Relaxed crystal structures

VCoPt2 (I4/mmm), relaxed in r2SCAN:
{"group": "I4/mmm", "cell": {"a": 3.813, "c": 7.554}, "sites": [["V", "2a", 0, 0, 0], ["Co", "2b", 0, 0, 0.5], ["Pt", "4d", 0, 0.5, 0.25]]}

CoPt2Cu (P4/mmm), relaxed in r2SCAN:
{"group": "P4/mmm", "cell": {"a": 2.722, "c": 7.23}, "sites": [["Co", "1a", 0, 0, 0], ["Cu", "1b", 0, 0, 0.5], ["Pt", "2h", 0.5, 0.5, 0.247]]}

LiCoPt2 (P4/mmm), relaxed in r2SCAN:
{"group": "P4/mmm", "cell": {"a": 2.747, "c": 7.135}, "sites": [["Co", "1a", 0, 0, 0], ["Li", "1b", 0, 0, 0.5], ["Pt", "2h", 0.5, 0.5, 0.2478]]}

CoPt3Cu2 (P4/mmm), relaxed in r2SCAN:
{"group": "P4/mmm", "cell": {"a": 2.733, "c": 10.8}, "sites": [["Co", "1a", 0, 0, 0], ["Cu", "2g", 0, 0, 0.3344], ["Pt", "2h", 0.5, 0.5, 0.165], ["Pt", "1d", 0.5, 0.5, 0.5]]}

Co2Pt5Cu (I4/mmm), relaxed in r2SCAN:
{"group": "I4/mmm", "cell": {"a": 3.825, "c": 15.22}, "sites": [["Cu", "2a", 0, 0, 0], ["Pt", "2b", 0, 0, 0.5], ["Co", "4e", 0, 0, 0.2485], ["Pt", "8g", 0, 0.5, 0.1313]]}

CoPt2Cu (P4/mmm), relaxed in r2SCAN:
{"group": "P4/mmm", "cell": {"a": 3.87, "c": 3.61}, "sites": [["Co", "1a", 0, 0, 0], ["Cu", "1c", 0.5, 0.5, 0], ["Pt", "2e", 0, 0.5, 0.5]]}
